Relaxed point defects in In3AsTe3 (Cm)

Each is one defect in a periodic cell, named by the atoms that it adds and removes. Nearby atoms may have rearranged, and its site needn't be the most stable one. Unless it was free, the lattice is the bulk crystal's, which may come from another functional.

One interstitial In atom (As8In25Te24, charge +1), loosely relaxed in r2SCAN+rVV10:
57
Lattice="1.2161 8.6856 -7.4757 1.2161 -8.6856 -7.4757 -14.467 0 0.0684" pbc="T T T"
In -11.869 -0.04 -14.829
Te -9.264 0.151 -14.121
Te 0.903 -0.119 -12.564
Te -6.485 -2.156 -12.519
Te -6.417 2.209 -12.513
Te -2.728 -0.016 -11.067
Te -2.725 -4.35 -11.027
In -5.552 -4.315 -10.986
In -5.549 0.009 -10.986
In 1.623 2.117 -11.014
Te -10.04 2.168 -10.984
In -12.673 -2.258 -10.917
Te -9.886 -2.236 -10.911
In -5.585 4.358 -10.895
Te -2.797 4.52 -10.566
In -2.18 -2.176 -9.308
In -9.558 0.003 -9.186
In -2.298 2.096 -9.187
In -9.622 4.31 -9.151
In -9.451 -4.387 -9.073
As 0.511 -6.588 -8.799
As 0.4 -2.184 -8.761
As -6.933 0.083 -8.76
As -6.799 -4.344 -8.677
As 0.319 2.156 -8.747
As -7.017 4.395 -8.705
As 0.35 6.569 -8.676
In -2.2 7.385 -8.451
In 1.165 -4.383 -7.498
In -6.205 -2.08 -7.453
In 1.197 -0.002 -7.46
In -6.143 2.247 -7.438
In 1.108 4.345 -7.437
In -6.099 6.552 -7.416
In -5.804 -6.387 -7.254
Te -3.076 -7.562 -7.079
Te -3.577 5.597 -6.925
Te -3.445 -1.941 -6.824
Te -10.694 -4.241 -6.655
Te -10.645 0.063 -6.695
Te -3.527 1.788 -6.749
Te -10.732 4.395 -6.673
In -3.717 -4.693 -5.909
Te -0.523 -4.385 -5.131
Te -0.41 0.032 -5.102
Te -7.682 -2.145 -5.001
Te -7.652 2.163 -5.016
Te -0.436 4.282 -5.034
Te -3.876 -0.196 -3.587
In 0.374 -2.143 -3.512
In -6.668 0.012 -3.465
In -13.809 2.149 -3.488
Te -11.025 2.157 -3.454
Te -11.268 -2.169 -3.437
In -3.265 2.099 -2.008
In -10.58 -0.018 -1.648
As -7.941 0.122 -1.167

One interstitial In atom (As8In25Te24, charge +3), relaxed in r2SCAN+rVV10:
57
Lattice="1.2161 8.6856 -7.4757 1.2161 -8.6856 -7.4757 -14.467 0 0.0684" pbc="T T T"
Te -9.376 0.226 -14.218
Te -6.455 -2.147 -12.597
Te 0.803 -0.052 -12.622
Te -6.479 2.176 -12.599
In -5.649 -4.333 -11.059
In -5.521 0.035 -11.06
In 1.754 2.143 -11.111
In -5.511 4.348 -11.11
Te -2.69 4.314 -11.083
Te -9.944 -2.158 -11.008
In 1.739 -2.108 -10.986
Te -2.701 -0.038 -11.032
Te -9.918 2.204 -11.045
Te -2.829 -4.364 -10.672
In -2.109 2.169 -9.354
In -2.108 6.464 -9.363
In -9.535 -4.333 -9.184
In -9.527 0.029 -9.241
In -9.47 4.356 -9.239
In -2.175 -6.709 -9.088
In -2.164 -2.017 -9.095
As -6.894 -4.353 -8.776
As -6.895 -0.03 -8.837
As 0.457 2.02 -8.822
As -6.811 4.336 -8.832
As 0.46 6.418 -8.823
As 0.425 -6.646 -8.743
As 0.425 -2.288 -8.746
In -13.157 4.205 -7.576
In -6.117 -6.527 -7.502
In -6.115 -2.177 -7.504
In -6.197 2.14 -7.538
In -6.194 6.534 -7.537
In -13.245 -4.484 -7.372
In -13.193 -0.141 -7.382
In -13.197 8.543 -7.386
Te -3.446 1.807 -6.874
Te -3.434 6.837 -6.885
Te -10.594 0.272 -6.75
Te -10.595 4.59 -6.773
Te -3.497 -6.675 -6.712
Te -10.645 -4.096 -6.72
Te -3.492 -2.032 -6.723
In -2.945 4.321 -5.843
Te -0.489 -4.412 -5.166
Te -0.417 -0.086 -5.151
Te -7.691 -2.17 -5.126
Te -7.667 2.157 -5.117
Te -0.185 4.281 -5.131
In 0.536 -2.271 -3.64
Te -11.136 -2.156 -3.565
In -6.737 -0.024 -3.586
Te -3.916 -0.009 -3.555
In 0.515 1.986 -3.519
Te -11.174 2.204 -3.534
In -10.747 -0.004 -1.76
As -8.112 0.012 -1.363

One interstitial In atom (As8In25Te24, charge -1), relaxed in r2SCAN+rVV10:
57
Lattice="1.2161 8.6856 -7.4757 1.2161 -8.6856 -7.4757 -14.467 0 0.0684" pbc="T T T"
Te -9.619 0.082 -13.953
Te -6.458 -2.187 -12.596
Te 0.767 -0.047 -12.619
Te -6.46 2.169 -12.602
In -5.531 -4.376 -11.071
In -5.513 -0.014 -11.07
In 1.735 2.119 -11.1
Te -2.737 -4.344 -11.008
In 1.66 -2.181 -11.044
Te -2.72 -0.01 -10.997
In -5.631 4.337 -11.007
Te -2.823 4.347 -10.982
Te -9.964 -2.172 -10.901
Te -9.922 2.262 -10.787
In -2.285 -6.521 -9.231
In -9.406 -4.326 -9.169
In -2.196 -2.189 -9.225
In -9.397 -0.017 -9.168
In -2.265 2.174 -9.225
In -2.195 6.515 -9.227
As 0.448 6.516 -9.056
As 0.347 -6.579 -8.872
As 0.366 2.229 -8.87
As -6.808 -4.354 -8.762
As -6.796 -0.048 -8.769
In -9.417 4.259 -8.802
As 0.427 -2.171 -8.722
As -6.788 4.288 -8.647
In 1.105 4.433 -7.588
In 1.066 -4.474 -7.473
In -5.997 -2.203 -7.466
In -5.956 -6.5 -7.44
In 1.079 0.135 -7.439
In -5.949 2.094 -7.448
In -5.961 6.493 -7.416
Te -3.38 -2.121 -6.751
Te -3.339 -6.389 -6.722
Te -10.59 -4.657 -6.686
Te -10.54 0.391 -6.691
Te -3.336 2.151 -6.72
Te -3.315 6.57 -6.746
Te -10.829 4.314 -6.476
In -11.79 -2.124 -5.967
Te -0.602 -4.532 -5.151
Te -0.458 4.385 -5.154
Te -7.713 -2.193 -5.14
Te -0.651 0.198 -5.143
Te -7.685 2.134 -5.147
In 0.537 -2.154 -3.987
In 0.494 2.22 -3.629
In -6.858 -0.024 -3.535
Te -4.05 -0.009 -3.514
Te -11.16 2.083 -3.318
Te -11.107 -2.179 -2.919
In -10.656 0.085 -1.338
As -8.025 0.006 -1.177
In -0.118 -0.087 -0.104

One interstitial In atom (As8In25Te24, charge -3), loosely relaxed in r2SCAN+rVV10:
57
Lattice="1.2161 8.6856 -7.4757 1.2161 -8.6856 -7.4757 -14.467 0 0.0684" pbc="T T T"
Te -9.373 0.142 -14.176
Te -6.555 -2.326 -12.71
Te -7.09 2.282 -12.653
Te 0.852 -0.069 -12.572
In -5.521 0.128 -11.601
In -5.567 -4.313 -11.003
Te -2.7 -4.231 -11.033
In 1.758 -2.196 -10.96
Te -10.169 2.197 -11.01
In 1.511 2.177 -10.952
Te -9.917 -2.248 -10.862
Te -2.7 0.185 -10.75
Te -2.702 4.397 -10.471
In -2.07 -6.417 -9.379
In -9.431 0.065 -9.272
In -9.362 4.323 -9.274
In -2.183 -2.101 -9.218
As -6.799 0.104 -9.171
As -6.725 4.25 -9.154
In -9.245 -4.378 -9.027
As 0.524 -6.519 -8.862
In -2.256 2.166 -8.818
In -2.23 6.629 -8.844
As 0.402 -2.19 -8.702
As 0.406 6.531 -8.651
As -6.615 -4.53 -8.6
As 0.366 2.169 -8.603
In -6.283 -2.022 -7.761
In -6.21 6.335 -7.667
In -6.158 2.162 -7.632
In -13.206 -8.662 -7.412
In -13.201 -4.377 -7.439
In -13.164 -0.022 -7.399
In -13.1 4.347 -7.397
Te -3.575 -2.001 -6.805
Te -10.513 0.085 -6.759
Te -10.438 4.52 -6.767
Te -2.6 -6.558 -6.708
In -5.58 -7.549 -6.63
Te -10.609 -4.286 -6.635
Te -3.707 6.851 -6.558
Te -3.662 2.078 -6.501
In -4.678 -4.648 -6.252
Te -7.733 -2.004 -5.26
Te -0.425 -4.302 -5.133
Te -0.324 0.019 -5.091
Te -7.637 2.201 -5.143
Te -0.32 4.339 -5.112
In -6.675 -4.411 -4.13
In -6.737 0.014 -3.618
In 0.455 -2.191 -3.494
Te -11.208 -2.122 -3.471
In -13.777 2.189 -3.521
Te -10.999 2.21 -3.457
Te -3.915 -0.071 -3.38
In -10.607 0.001 -1.682
As -8.011 -0.027 -1.332

One interstitial As atom (As9In24Te24, charge +1), loosely relaxed in r2SCAN+rVV10:
57
Lattice="1.2161 8.6856 -7.4757 1.2161 -8.6856 -7.4757 -14.467 0 0.0684" pbc="T T T"
Te -9.391 0.055 -14.163
Te 0.849 -0.001 -12.577
Te -6.468 -2.19 -12.479
Te -6.475 2.173 -12.484
In 1.714 -2.211 -11.053
In 1.783 2.193 -11.061
In -5.511 0.003 -10.975
Te -2.7 -0.045 -11
In -5.419 4.35 -10.985
In -5.499 -4.346 -10.949
Te -9.945 -2.185 -10.947
Te -9.9 2.198 -10.937
Te -2.7 -4.36 -10.822
In -2.096 2.32 -9.462
In -2.042 6.297 -9.393
In -9.537 0.003 -9.17
In -2.209 -6.584 -9.112
In -9.454 -4.34 -9.132
In -2.218 -2.127 -9.112
In -9.424 4.343 -9.092
As 0.419 -6.512 -8.771
As 0.408 -2.18 -8.77
As -6.907 -0.023 -8.752
As 0.452 2.182 -8.805
As 0.5 6.505 -8.789
As -6.809 -4.345 -8.679
As -6.765 4.349 -8.709
As -3.419 4.387 -7.905
In 1.209 -0.006 -7.483
In -13.229 -8.669 -7.401
In -6.115 -6.542 -7.38
In -13.225 -4.343 -7.412
In -6.117 -2.143 -7.382
In -6.113 2.113 -7.419
In -13.24 4.333 -7.39
In -6.139 6.585 -7.395
Te -3.356 1.888 -6.847
Te -3.403 6.82 -6.776
Te -3.473 -6.978 -6.685
Te -10.609 -4.302 -6.677
Te -3.476 -1.709 -6.682
Te -10.639 0.034 -6.685
Te -10.625 4.368 -6.651
Te -0.479 4.34 -5.153
Te -0.403 -4.345 -5.148
Te -0.371 -0.003 -5.095
Te -7.696 -2.171 -5.013
Te -7.633 2.163 -5.01
Te -3.865 -4.348 -4.025
In 0.576 -2.196 -3.593
In 0.506 2.211 -3.58
Te -11.108 -2.2 -3.464
In -6.703 -0.026 -3.483
Te -3.896 -0.022 -3.479
Te -11.152 2.196 -3.483
In -10.75 0.007 -1.71
As -8.126 0.025 -1.278

One interstitial As atom (As9In24Te24, charge +3), loosely relaxed in r2SCAN+rVV10:
57
Lattice="1.2161 8.6856 -7.4757 1.2161 -8.6856 -7.4757 -14.467 0 0.0684" pbc="T T T"
In -11.93 -0.012 -14.842
Te -9.315 0.072 -14.167
Te 0.844 -0.031 -12.606
Te -6.448 -2.158 -12.513
Te -6.395 2.194 -12.476
In 1.793 -2.214 -11.098
In -5.47 -4.322 -11.018
Te -2.655 -4.318 -11.004
Te -9.881 -2.176 -11.011
In -5.473 -0.013 -10.979
Te -2.658 0.083 -10.986
In 1.719 2.035 -10.953
Te -9.958 2.215 -10.99
In -5.432 4.361 -10.963
Te -2.628 4.358 -10.802
In -2.034 -2.098 -9.326
In -9.424 -4.323 -9.186
In -9.507 -0.005 -9.213
In -2.18 2.148 -9.084
In -9.468 4.352 -9.145
In -2.18 6.57 -9.084
As 0.534 -6.548 -8.798
As 0.533 -2.147 -8.794
As -6.869 0.023 -8.764
As -6.759 -4.337 -8.733
As 0.434 2.166 -8.702
As -6.801 4.348 -8.731
As 0.43 6.514 -8.696
In -13.102 -4.351 -7.516
In -6.158 -6.542 -7.432
In -6.165 -2.132 -7.43
In -13.139 0.002 -7.37
In -6.093 2.172 -7.421
In -13.184 4.338 -7.364
In -6.112 6.533 -7.424
As -2.234 -4.347 -7.028
Te -3.355 -6.81 -6.78
Te -3.359 -1.88 -6.765
Te -10.525 -4.258 -6.706
Te -10.522 0.081 -6.7
Te -3.468 1.697 -6.693
Te -10.571 4.441 -6.673
Te -3.483 7.02 -6.697
Te -0.292 -4.336 -5.171
Te -0.456 4.351 -5.17
Te -0.365 0.038 -5.132
Te -7.624 -2.17 -5.005
Te -7.651 2.191 -5.038
In 0.574 2.227 -3.626
Te -11.178 -2.184 -3.505
In 0.5 -2.023 -3.47
Te -3.877 -0.061 -3.517
In -6.693 0.038 -3.507
Te -11.099 2.212 -3.526
In -3.248 2.134 -1.869
In -10.734 0.032 -1.733
As -8.095 -0.007 -1.295

One interstitial As atom (As9In24Te24, charge -1), loosely relaxed in r2SCAN+rVV10:
57
Lattice="1.2161 8.6856 -7.4757 1.2161 -8.6856 -7.4757 -14.467 0 0.0684" pbc="T T T"
Te -9.397 0.066 -14.102
Te 0.953 -0.049 -12.529
Te -6.327 -2.215 -12.421
Te -6.359 2.062 -12.433
Te -2.555 0.095 -11.274
In -5.406 -4.397 -10.859
In -12.562 -2.228 -10.938
Te -9.781 -2.12 -10.868
In -12.624 2.113 -10.894
Te -2.775 4.149 -10.85
In -5.584 4.281 -10.862
In -5.336 -0.076 -10.833
Te -9.817 2.198 -10.79
In -1.986 -2.299 -9.639
In -2.228 6.454 -9.317
In -9.451 -4.299 -9.064
In -2.17 1.9 -9.074
In -9.323 0.008 -8.998
In -9.446 4.401 -9.003
As 0.232 -6.662 -8.784
As 0.525 -2.329 -8.797
As 0.456 2.043 -8.727
As 0.381 6.424 -8.733
As -6.845 -4.344 -8.644
As -6.829 4.31 -8.556
As -6.69 -0.124 -8.538
Te -3.126 -0.859 -7.625
In 1.193 -4.571 -7.49
In -13.227 -0.154 -7.377
In 1.188 4.246 -7.432
In -13.217 8.638 -7.443
In -5.9 -6.445 -7.309
In -5.992 2.113 -7.283
In -5.95 6.494 -7.313
In -6.04 -2.343 -7.067
Te -3.39 -5.272 -7.005
Te -3.317 7.195 -6.913
Te -3.39 2.859 -6.776
Te -10.675 -4.28 -6.63
Te -10.621 0.079 -6.6
Te -10.674 4.426 -6.58
As -3.756 -2.668 -5.751
Te -0.362 -0.063 -5.071
Te -0.335 -4.419 -5.023
Te -0.343 4.294 -5.02
Te -7.9 -2.272 -4.87
Te -7.62 2.111 -4.931
Te -3.931 -0.345 -3.946
Te -3.859 4.148 -3.655
In 0.54 -2.219 -3.482
In -6.695 -0.127 -3.452
In 0.53 2.085 -3.442
Te -11.123 2.204 -3.381
Te -11.13 -2.123 -3.32
In -3.794 1.682 -1.672
In -10.57 0.084 -1.563
As -7.934 0.024 -1.125

One interstitial As atom (As9In24Te24, charge -3), loosely relaxed in r2SCAN+rVV10:
57
Lattice="1.2161 8.6856 -7.4757 1.2161 -8.6856 -7.4757 -14.467 0 0.0684" pbc="T T T"
Te -9.511 -0.156 -14.163
Te -6.427 2.041 -12.5
Te -6.408 -2.242 -12.444
Te 0.941 -0.092 -12.449
Te -2.647 0.013 -11.269
Te -2.813 4.262 -11.102
In -5.441 -0.042 -10.916
In -5.654 4.21 -10.941
In -5.425 -4.371 -10.827
In -12.535 -2.268 -10.843
Te -9.781 2.037 -10.842
In -12.574 2.079 -10.817
Te -9.744 -2.289 -10.742
In -2.182 -2.46 -9.272
In -2.224 2.012 -9.27
In -2.688 -6.635 -9.203
In -9.448 4.284 -9.087
In -9.274 -0.084 -8.978
In -9.133 -4.479 -8.93
As 0.174 -6.608 -8.778
As 0.457 -2.312 -8.755
As 0.384 2.062 -8.73
As 0.251 6.433 -8.725
As -6.855 4.242 -8.602
As -6.638 -0.17 -8.535
As -6.517 -4.644 -8.436
Te -3.059 -0.418 -7.575
In 1.192 -4.526 -7.475
In 1.164 -0.132 -7.427
In 1.118 4.264 -7.44
In -6.118 6.512 -7.427
Te -2.982 -4.442 -7.281
In -5.926 2.073 -7.288
In -5.99 -2.401 -7.096
Te -3.409 3.21 -7.036
In -4.963 -6.929 -6.896
Te -3.428 7.117 -6.921
Te -10.713 4.284 -6.673
Te -10.651 -4.491 -6.637
Te -10.668 0.005 -6.627
As -3.683 -2.243 -5.753
Te -0.306 -4.487 -4.971
Te -0.363 -0.048 -4.993
Te -7.6 2.127 -4.972
Te -0.321 4.276 -4.962
Te -7.907 -2.292 -4.934
Te -3.885 4.303 -3.857
Te -4.052 -0.103 -3.802
In 0.489 -2.259 -3.427
Te -11.191 -2.247 -3.396
In -6.87 -0.145 -3.406
In -13.884 2.083 -3.293
Te -11.081 2.127 -3.34
In -3.57 -2.189 -1.903
In -10.606 -0.089 -1.597
As -8.042 0.094 -1.079
In -0.092 -0.026 -0.03

One interstitial Te atom (As8In24Te25, charge +2), relaxed in r2SCAN+rVV10:
57
Lattice="1.2161 8.6856 -7.4757 1.2161 -8.6856 -7.4757 -14.467 0 0.0684" pbc="T T T"
In 2.39 -0.007 -14.856
Te -9.447 0.128 -14.111
Te -6.537 -2.153 -12.507
Te 0.848 -0.016 -12.45
Te -6.417 2.2 -12.53
In -5.481 -4.33 -11.038
In 1.746 -2.227 -10.957
In -5.555 0.009 -10.991
In -5.489 4.35 -10.972
Te -9.932 -2.19 -10.896
Te -2.742 -0.03 -10.93
Te -9.905 2.188 -10.9
In 1.762 2.188 -10.937
Te -2.692 4.345 -10.795
In -2.172 -6.331 -9.322
In -2.172 -2.349 -9.313
In -2.151 6.605 -9.156
In -9.435 -4.337 -9.069
In -9.604 -0.005 -9.12
In -2.163 2.091 -9.144
In -9.455 4.347 -9.091
As -6.958 -0.013 -8.775
As 0.394 -6.516 -8.709
As -6.757 -4.345 -8.721
As 0.398 -2.242 -8.709
As 0.423 2.122 -8.671
As -6.786 4.338 -8.689
As 0.43 6.487 -8.669
In -6.081 -6.576 -7.443
Te -3.247 -4.353 -7.4
In -6.078 -2.112 -7.441
In 1.173 -0.075 -7.379
In -6.216 2.102 -7.41
In -6.223 6.581 -7.415
In -13.252 -4.384 -7.298
In -13.246 4.298 -7.31
Te -3.415 -7.405 -6.828
Te -3.412 -1.302 -6.816
Te -3.506 1.667 -6.67
Te -3.509 7.009 -6.688
Te -10.621 -4.228 -6.622
Te -10.668 0.095 -6.626
Te -10.615 4.445 -6.638
Te -7.629 -2.187 -5.052
Te -0.439 4.322 -5.071
Te -0.425 -4.364 -5.006
Te -0.365 -0.025 -4.97
Te -7.747 2.169 -5.028
Te -3.919 4.351 -3.948
In 0.55 -2.227 -3.463
In -6.764 0.008 -3.515
Te -3.949 0.031 -3.474
In 0.532 2.192 -3.477
Te -11.118 -2.178 -3.427
Te -11.148 2.211 -3.428
In -10.819 0.016 -1.656
As -8.174 0.009 -1.305

One interstitial Te atom (As8In24Te25, charge +4), loosely relaxed in r2SCAN+rVV10:
57
Lattice="1.2161 8.6856 -7.4757 1.2161 -8.6856 -7.4757 -14.467 0 0.0684" pbc="T T T"
Te -9.212 -0.101 -14.168
Te 0.771 -0.257 -12.736
Te -6.375 -2.225 -12.459
Te -6.47 2.146 -12.545
In 1.718 1.782 -11.176
Te -9.995 2.109 -11.098
In -5.539 4.346 -11.061
Te -2.719 4.334 -11.121
In -5.485 0.02 -11.017
In -5.366 -4.343 -10.917
In -12.641 -2.198 -10.866
Te -9.85 -2.221 -10.945
Te -2.677 -0.055 -10.94
Te -2.579 -4.352 -10.608
Te 0.807 4.29 -9.962
In -9.733 4.344 -9.353
In -2.28 2.193 -9.3
In -2.246 6.472 -9.302
In -9.424 0.001 -9.232
In -9.272 -4.343 -9.103
In -2.196 -6.622 -8.968
In -2.212 -2.068 -8.969
As -7.075 4.338 -8.92
As -6.819 -0.003 -8.766
As 0.475 -6.508 -8.707
As 0.458 -2.179 -8.691
As 0.328 1.952 -8.719
As 0.371 6.688 -8.734
As -6.634 -4.346 -8.63
In -6.315 2.258 -7.525
In -6.318 6.424 -7.526
In -6.012 -6.589 -7.362
In -13.056 -4.348 -7.398
In -6.011 -2.104 -7.356
In -13.022 -8.519 -7.288
In -13.022 -0.182 -7.261
In -13.105 4.388 -6.971
Te -3.58 5.807 -6.853
Te -3.583 2.89 -6.848
Te -3.463 -7.398 -6.658
Te -10.47 -4.297 -6.662
Te -10.434 0.163 -6.697
Te -10.448 4.369 -6.715
Te -3.461 -1.307 -6.644
Te -0.57 -4.268 -5.435
Te -0.447 0.283 -5.243
Te -7.688 -2.141 -5.065
Te -7.584 2.216 -4.981
Te -0.479 4.354 -4.972
In 0.463 -1.832 -3.745
Te -11.237 -2.112 -3.616
In -6.684 -0.023 -3.539
Te -3.874 0.04 -3.461
Te -11.054 2.219 -3.471
In -13.838 2.221 -3.401
In -10.642 -0.007 -1.76
As -8.036 -0.007 -1.298

One interstitial Te atom (As8In24Te25, charge -2), loosely relaxed in r2SCAN+rVV10:
57
Lattice="1.2161 8.6856 -7.4757 1.2161 -8.6856 -7.4757 -14.467 0 0.0684" pbc="T T T"
Te -9.341 -0.041 -14.164
Te -6.617 2.001 -12.761
Te -6.454 -2.307 -12.612
Te 0.871 0.098 -12.611
In -5.5 -0.076 -11.214
In 1.759 -2.096 -11.07
Te -2.687 -0.018 -11.056
In -5.358 -4.301 -10.966
Te -2.568 -4.305 -10.964
Te -9.888 -2.156 -10.994
In 1.713 2.273 -10.972
Te -9.95 2.191 -10.87
In -5.497 3.374 -10.571
Te -1.693 4.129 -10.483
In -3.341 2.167 -9.325
In -9.341 -4.331 -9.232
In -2.086 -2.066 -9.207
In -9.359 -0.028 -9.17
In -2.156 -6.384 -9.082
In -2.211 6.568 -9.123
In -9.611 4.323 -8.999
As -6.749 0.161 -8.899
As 0.151 2.306 -8.875
As 0.541 -1.945 -8.769
As 0.44 6.726 -8.762
As 0.484 -6.35 -8.749
As -6.743 -4.239 -8.747
As -7.029 4.329 -8.661
In 1.082 4.42 -7.598
In -13.091 -4.133 -7.485
In -6.002 -1.956 -7.548
In -12.997 0.37 -7.511
In -6.072 6.507 -7.527
In -13.166 -8.53 -7.403
In -5.995 -6.427 -7.438
In -6.174 2.259 -7.251
Te -10.483 -4.395 -6.767
Te -3.372 -2.343 -6.837
Te -3.387 -6.567 -6.653
Te -10.409 -0.178 -6.65
Te -3.474 6.333 -6.727
Te -3.53 1.851 -6.63
Te -10.832 4.252 -6.593
Te -7.827 -1.872 -5.349
Te -0.209 -4.24 -5.222
Te -0.298 0.088 -5.215
Te -0.429 4.428 -5.123
Te -7.711 2.248 -4.884
Te -5.361 -3.166 -4.121
In 0.499 -2.051 -3.58
In -6.657 -0.021 -3.572
In 0.484 2.238 -3.592
Te -11.163 2.146 -3.469
Te -11.155 -2.21 -3.377
Te -3.83 0.112 -3.371
In -10.605 0.011 -1.673
As -7.977 0.048 -1.299

One interstitial Te atom (As8In24Te25, charge -4), loosely relaxed in r2SCAN+rVV10:
57
Lattice="1.2161 8.6856 -7.4757 1.2161 -8.6856 -7.4757 -14.467 0 0.0684" pbc="T T T"
Te -9.317 0.129 -14.163
Te -6.534 -2.164 -12.658
Te -6.491 2.051 -12.663
Te 0.866 -0.017 -12.482
In -5.433 -0.033 -11.151
In -5.646 -4.336 -11.109
Te -2.674 -0.203 -11.053
Te -2.848 -4.302 -11.002
Te -9.989 -2.157 -10.933
Te -10.026 2.156 -10.854
In 1.617 2.165 -10.85
In 1.67 -2.171 -10.833
Te -2.357 3.997 -10.517
In -9.452 -4.361 -9.205
In -9.344 -0.016 -9.138
In -9.333 4.342 -9.13
As -6.707 4.382 -9.147
In -2.247 6.413 -9.147
In -2.442 -6.387 -9.049
In -2.526 -2.331 -8.907
As -6.875 -4.253 -8.787
As -6.72 0.026 -8.836
In -2.393 1.668 -8.799
As 0.257 -6.485 -8.643
As 0.25 -2.181 -8.632
As 0.304 2.072 -8.576
As 0.37 6.522 -8.605
In -6.163 2.336 -7.571
In -6.193 6.468 -7.619
In -13.191 -8.632 -7.363
In -5.866 -6.339 -7.377
In 1.206 -4.32 -7.441
In -5.86 -2.079 -7.369
In -13.088 -0.069 -7.376
In 1.176 4.289 -7.428
Te -3.379 -0.444 -6.951
Te -3.47 -7.835 -6.905
Te -10.616 -4.361 -6.728
Te -3.938 -4.128 -6.664
Te -10.619 4.347 -6.71
Te -3.543 6.23 -6.678
Te -10.444 -0.182 -6.642
Te -3.67 2.787 -6.422
Te -7.721 -2.008 -5.174
Te -7.733 2.143 -5.132
Te -0.383 -4.361 -5.03
Te -0.31 -0.027 -5.02
Te -0.371 4.33 -4.985
In -6.197 -4.329 -4.215
In -6.666 0.016 -3.592
Te -11.225 2.152 -3.482
Te -11.212 -2.181 -3.402
In 0.452 -2.2 -3.408
Te -3.863 -0.062 -3.426
In 0.444 2.132 -3.379
In -10.579 0.019 -1.686
As -7.969 0.121 -1.308

One interstitial Te atom (As8In24Te25, charge +1, atomic moments summing to 0.6 μB), relaxed in r2SCAN+rVV10:
57
Lattice="1.2161 8.6856 -7.4757 1.2161 -8.6856 -7.4757 -14.467 0 0.0684" pbc="T T T"
In 2.381 -0.006 -14.875
Te -9.452 0.101 -14.129
Te -6.5 -2.165 -12.507
Te 0.835 -0.02 -12.467
Te -6.418 2.184 -12.532
In -5.486 -4.341 -11.012
In 1.746 -2.213 -10.951
In -5.53 0.004 -10.98
Te -2.724 -0.039 -10.954
In -5.499 4.345 -10.976
Te -9.93 -2.187 -10.895
Te -9.917 2.179 -10.915
In 1.752 2.179 -10.941
Te -2.695 4.344 -10.905
In -2.224 -6.364 -9.238
In -2.221 -2.328 -9.235
In -2.201 2.134 -9.193
In -2.198 6.556 -9.193
In -9.422 -4.335 -9.074
In -9.551 0.003 -9.122
In -9.493 4.35 -9.119
As 0.374 -6.512 -8.706
As -6.758 -4.344 -8.698
As 0.38 -2.231 -8.71
As -6.917 -0.014 -8.749
As 0.393 2.133 -8.692
As -6.845 4.339 -8.721
As 0.396 6.493 -8.692
In -6.04 -6.566 -7.422
In -6.016 -2.128 -7.415
In 1.164 -0.059 -7.397
In -6.17 2.142 -7.425
In 1.19 4.309 -7.396
In -6.171 6.537 -7.424
In -13.264 -4.374 -7.312
Te -3.297 -4.335 -7.214
Te -3.419 -7.426 -6.842
Te -3.403 -1.245 -6.833
Te -3.477 2.023 -6.713
Te -10.641 4.436 -6.658
Te -3.478 6.659 -6.719
Te -10.629 -4.251 -6.634
Te -10.673 0.093 -6.648
Te -7.623 -2.184 -5.059
Te -0.418 -4.361 -5.003
Te -0.379 -0.007 -4.987
Te -7.719 2.168 -5.032
Te -0.43 4.324 -5.049
Te -3.913 4.336 -3.799
In 0.534 -2.206 -3.469
In -6.741 0.002 -3.509
Te -3.935 0.028 -3.488
In 0.531 2.188 -3.466
Te -11.135 -2.166 -3.445
Te -11.145 2.206 -3.422
In -10.768 0.007 -1.655
As -8.136 0 -1.282

In in place of one As atom (As7In25Te24, charge +2), relaxed in r2SCAN+rVV10:
56
Lattice="1.2161 8.6856 -7.4757 1.2161 -8.6856 -7.4757 -14.467 0 0.0684" pbc="T T T"
In -12.052 -0.102 -14.749
Te -6.314 -2.226 -12.587
Te -6.433 2.131 -12.64
Te 0.825 -0.014 -12.481
Te -9.846 2.103 -11.105
Te -2.801 4.346 -11.054
Te -2.603 -4.334 -11.024
In -5.512 -0.01 -11.013
In -5.618 4.279 -10.989
In -5.436 -4.314 -10.925
Te -9.894 -2.108 -10.881
In -12.622 2.13 -10.881
In -12.664 -2.134 -10.834
Te -2.65 -0.016 -10.749
In -9.353 4.279 -9.379
In -9.432 -4.246 -9.077
In -2.214 -2.274 -9.094
In -9.14 0.089 -9.114
In -2.387 2.289 -9.142
As 0.251 2.184 -8.838
As 0.319 6.515 -8.768
As -6.813 -4.321 -8.707
As 0.414 -2.158 -8.672
As -6.818 4.311 -8.668
As 0.519 -6.545 -8.631
In -6.452 -0.026 -8.472
In -6.205 -6.567 -7.565
In 1.041 0.106 -7.454
In 0.962 4.298 -7.49
In -6.083 6.552 -7.51
In -13.227 -4.3 -7.278
In -5.819 -2.344 -7.248
In -5.823 2.273 -7.212
Te -3.449 -6.946 -6.952
Te -10.746 3.818 -6.882
Te -3.417 7.314 -6.928
Te -3.309 -3.447 -6.808
Te -10.772 0.904 -6.803
Te -3.322 3.388 -6.788
Te -10.64 -3.619 -6.693
Te -10.693 7.726 -6.71
Te -0.375 -4.432 -4.999
Te -7.633 -2.207 -5.027
Te -0.457 -0.001 -5.04
Te -7.614 2.26 -4.98
Te -0.318 4.357 -4.947
Te -3.916 0.031 -3.755
In -6.747 0.01 -3.571
Te -11.186 -2.174 -3.549
In 0.483 -2.211 -3.529
In 0.547 2.132 -3.465
Te -11.151 2.149 -3.204
In -3.464 -2.106 -1.931
In -3.262 2.105 -1.915
In -10.761 -0.146 -1.606
As -8.139 -0.045 -1.351
